Relaxed structures from a DFT study of a free-standing 0.77 nm thick (100) film of NiSi (Pnma); 12 atomic layers, both faces Si-terminated and cut 0.87 Å above the next Ni layer

They can include metastable forms, forms that only their symmetry keeps from distorting, and reference structures, such as a clean host or a free molecule. Many lattices were held, and may come from another functional.

A film (6 Ni and 6 Si atoms), relaxed in PBEsol:
12
Lattice="3.3378 0 0 0 5.5713 0 0 0 21.9" pbc="T T F"
Si 2.503 5.058 7.606
Ni 2.503 1.701 8.344
Ni 0.834 3.785 8.475
Si 0.834 0.534 9.243
Si 2.503 3.219 10.029
Ni 2.503 1.017 10.941
Ni 0.834 4.555 10.959
Si 0.834 2.352 11.871
Si 2.503 5.038 12.657
Ni 2.503 1.786 13.425
Ni 0.834 3.871 13.556
Si 0.834 0.513 14.294

A film (6 Ni and 6 Si atoms), relaxed in r2SCAN:
12
Lattice="3.3378 0 0 0 5.5713 0 0 0 21.9" pbc="T T F"
Si 2.503 5.066 7.586
Ni 2.503 1.686 8.356
Ni 0.834 3.798 8.459
Si 0.834 0.507 9.227
Si 2.503 3.21 10.031
Ni 2.503 1.022 10.947
Ni 0.834 4.55 10.953
Si 0.834 2.361 11.869
Si 2.503 5.065 12.673
Ni 2.503 1.773 13.441
Ni 0.834 3.886 13.544
Si 0.834 0.506 14.314
